Relaxed point defects in Rh3Al5O12 (R3)

Each is one defect in a periodic cell, named by the atoms that it adds and removes. Nearby atoms may have rearranged, and its site needn't be the most stable one. Unless it was free, the lattice is the bulk crystal's, which may come from another functional.

One interstitial K atom (Al20KO48Rh12, charge +1), loosely relaxed in r2SCAN:
81
Lattice="-9.8308 0 0 -4.9154 -8.5138 0 -4.9154 -2.8379 8.8955" pbc="T T T"
Rh -4.925 -5.661 0.162
Al -12.302 -7.121 0.262
Al -7.419 -7.056 0.262
Al -9.842 -2.822 0.258
Al -4.889 -2.803 0.262
O -12.925 -8.6 1.194
O -8.012 -8.556 1.156
O -10.708 -6.883 1.157
O -8.388 -5.777 1.193
O -10.493 -4.297 1.188
O -8.241 -2.648 1.187
O -3.297 -2.604 1.195
O -10.795 -1.523 1.187
O -5.892 -1.542 1.156
O -5.851 -6.913 1.316
O -13.21 -5.835 1.315
O -5.552 -4.233 1.313
Rh -9.843 -8.499 1.969
Rh -14.747 -8.514 2.107
Rh -12.295 -4.224 2.109
Rh -7.403 -4.242 2.109
Al -9.848 -5.639 2.512
Al -7.399 -1.421 2.511
Al -2.447 -1.409 2.513
Al -4.926 -5.662 2.677
O -11.433 -8.507 3.313
O -9.051 -7.118 3.311
O -4.128 -1.358 3.312
O -6.458 -8.542 3.393
O -11.497 -5.548 3.394
O -8.967 -4.281 3.436
O -11.542 -2.853 3.435
O -6.654 -2.892 3.395
O -9.018 -1.335 3.434
O -14.016 -7.145 3.461
O -6.582 -5.56 3.46
O -4.013 -4.279 3.462
Al -12.307 -7.053 4.207
Al -7.355 -7.086 4.207
Al -9.843 -2.823 4.242
Al -4.945 -2.843 4.207
Al -9.843 -8.495 4.381
Al -14.75 -8.502 4.762
Al -12.301 -4.234 4.762
Al -7.392 -4.247 4.763
O -10.576 -10.081 5.311
O -8.106 -8.347 5.303
O -10.839 -7.073 5.305
O -15.761 -7.197 5.546
O -12.923 -5.763 5.545
O -5.755 -4.023 5.545
O -15.375 -10.029 5.554
O -13.113 -8.252 5.557
O -7.992 -5.79 5.557
O -10.666 -4.011 5.554
O -13.334 -2.941 5.558
O -8.4 -2.942 5.557
Rh -17.199 -9.944 6.486
Rh -12.333 -9.917 6.489
Rh -14.757 -5.66 6.481
Rh -9.824 -5.63 6.486
K -9.839 -8.496 6.732
Al -12.391 -7.04 6.884
Al -7.302 -7.02 6.884
Al -4.918 -2.919 6.881
Al -9.842 -2.822 6.877
O -13.804 -10.058 7.836
O -16.615 -8.548 7.811
O -13.927 -6.871 7.841
O -11.325 -5.824 7.81
O -6.39 -5.772 7.841
O -14.123 -4.334 7.84
O -9.213 -4.286 7.834
O -11.425 -2.635 7.835
O -6.499 -2.606 7.813
O -8.851 -10.177 7.96
O -11.787 -8.515 7.957
O -8.884 -6.801 7.957
Rh -14.779 -8.491 8.724
Rh -12.295 -4.266 8.726
Rh -7.368 -4.226 8.723

One interstitial K atom (Al20KO48Rh12, charge -1, atomic moments summing to 1.9 μB), loosely relaxed in r2SCAN:
81
Lattice="-9.8308 0 0 -4.9154 -8.5138 0 -4.9154 -2.8379 8.8955" pbc="T T T"
Al -9.819 -2.82 0.208
Al -7.262 -7.05 0.261
Al -12.352 -7.006 0.257
Al -4.926 -2.92 0.258
K -9.822 -8.495 0.403
O -12.923 -8.569 1.102
O -8.331 -5.779 1.113
O -3.29 -2.632 1.11
O -5.708 -6.863 1.195
O -10.86 -6.643 1.248
O -13.289 -5.753 1.194
O -5.544 -4.36 1.194
O -10.466 -4.244 1.163
O -8.261 -2.67 1.164
O -5.985 -1.812 1.246
O -10.729 -1.546 1.165
O -7.7 -8.522 1.252
Rh -14.718 -8.496 2.078
Rh -7.368 -4.255 2.078
Rh -12.284 -4.226 2.078
Al -4.902 -5.657 2.535
Al -9.851 -5.631 2.523
Al -7.372 -1.45 2.515
Al -2.397 -1.39 2.519
Rh -9.818 -8.5 2.782
O -6.429 -8.516 3.45
O -14.023 -7.112 3.426
O -11.496 -5.555 3.45
O -6.518 -5.548 3.427
O -3.999 -4.316 3.428
O -8.928 -4.23 3.367
O -11.478 -2.889 3.367
O -6.61 -2.905 3.449
O -9.047 -1.349 3.365
O -11.748 -8.574 3.477
O -8.931 -6.795 3.503
O -3.865 -1.605 3.496
Al -9.817 -2.822 4.135
Al -12.337 -7.092 4.246
Al -4.859 -2.865 4.249
Al -7.338 -7.017 4.25
Al -14.767 -8.498 4.725
Al -12.258 -4.269 4.726
Al -7.343 -4.208 4.726
Al -9.81 -8.494 5.038
O -15.391 -10.046 5.463
O -15.748 -7.196 5.547
O -12.892 -5.772 5.545
O -10.604 -4.036 5.464
O -5.724 -4.005 5.547
O -8.371 -2.896 5.465
O -10.4 -10.066 5.577
O -13.18 -8.248 5.591
O -8.159 -8.214 5.578
O -10.886 -7.206 5.573
O -7.918 -5.708 5.595
O -13.266 -3.021 5.596
Rh -17.206 -9.932 6.449
Rh -12.281 -9.891 6.45
Rh -9.795 -5.666 6.449
Rh -14.732 -5.658 6.466
Al -9.816 -2.822 6.67
Al -12.299 -7.076 6.863
Al -7.346 -7.056 6.867
Al -4.892 -2.84 6.865
O -13.818 -9.973 7.667
O -9.1 -4.296 7.672
O -11.457 -2.709 7.667
O -8.847 -10.056 7.809
O -16.606 -8.55 7.81
O -11.656 -8.554 7.81
O -13.856 -6.86 7.808
O -8.951 -6.875 7.81
O -11.291 -5.836 7.809
O -6.378 -5.817 7.811
O -14.133 -4.297 7.809
O -6.471 -2.587 7.812
Rh -9.818 -8.496 8.717
Rh -14.78 -8.435 8.712
Rh -12.306 -4.314 8.708
Rh -7.285 -4.23 8.712

One interstitial K atom (Al20KO48Rh12, atomic moments summing to 1 μB), loosely relaxed in r2SCAN:
81
Lattice="-9.8308 0 0 -4.9154 -8.5138 0 -4.9154 -2.8379 8.8955" pbc="T T T"
Al -7.322 -7.102 0.242
Al -4.929 -2.811 0.25
Rh -2.418 -1.451 0.176
Al -12.285 -7.097 0.25
Al -9.83 -2.873 0.28
O -8.329 -5.826 1.144
O -5.544 -4.321 1.145
O -12.922 -8.571 1.183
O -10.679 -6.926 1.177
O -5.736 -6.885 1.19
O -13.24 -5.805 1.181
O -10.456 -4.368 1.194
O -8.216 -2.651 1.151
O -5.911 -1.541 1.186
O -7.982 -8.516 1.3
O -3.429 -2.721 1.351
O -10.647 -1.618 1.379
Rh -7.365 -4.267 1.965
Rh -14.709 -8.501 2.124
Rh -9.835 -8.521 2.097
Rh -12.288 -4.287 2.116
Al -9.843 -5.696 2.506
Al -4.896 -5.687 2.505
Al -7.366 -1.405 2.502
Al -2.439 -1.431 2.64
O -6.569 -5.637 3.317
O -8.962 -4.271 3.312
O -6.575 -2.884 3.31
O -11.41 -8.559 3.424
O -9.089 -7.164 3.385
O -13.98 -7.096 3.447
O -11.449 -5.626 3.439
O -3.998 -4.311 3.401
O -9.001 -1.309 3.404
O -6.453 -8.557 3.463
O -11.553 -2.91 3.463
O -4.095 -1.315 3.455
Al -12.287 -7.1 4.241
Al -7.388 -7.116 4.206
Al -9.835 -2.813 4.198
Al -4.883 -2.843 4.201
Al -7.372 -4.26 4.395
Al -9.834 -8.519 4.745
Al -14.749 -8.498 4.754
Al -12.282 -4.261 4.753
O -8.099 -5.827 5.31
O -5.648 -4.096 5.315
O -8.369 -2.838 5.299
O -10.425 -10.058 5.536
O -15.365 -10.032 5.537
O -13.13 -8.264 5.544
O -8.203 -8.285 5.54
O -10.857 -7.24 5.538
O -10.652 -4.005 5.54
O -13.291 -2.957 5.541
O -15.784 -7.213 5.558
O -12.9 -5.776 5.556
Rh -17.201 -9.925 6.472
Rh -12.259 -9.892 6.467
Rh -14.731 -5.701 6.488
Rh -9.887 -5.675 6.469
K -7.393 -4.24 6.768
Al -7.364 -7.181 6.882
Al -12.293 -7.097 6.863
Al -9.926 -2.802 6.875
Al -4.835 -2.773 6.877
O -13.766 -10.099 7.796
O -8.827 -10.041 7.83
O -16.568 -8.602 7.833
O -11.658 -8.55 7.823
O -13.869 -6.903 7.836
O -8.95 -6.874 7.8
O -11.345 -5.829 7.826
O -14.139 -4.304 7.806
O -11.465 -2.62 7.829
O -11.297 -11.026 7.91
O -9.399 -4.283 7.9
O -6.374 -5.941 7.961
Rh -14.736 -8.539 8.718
Rh -9.813 -8.5 8.716
Rh -12.302 -4.254 8.715
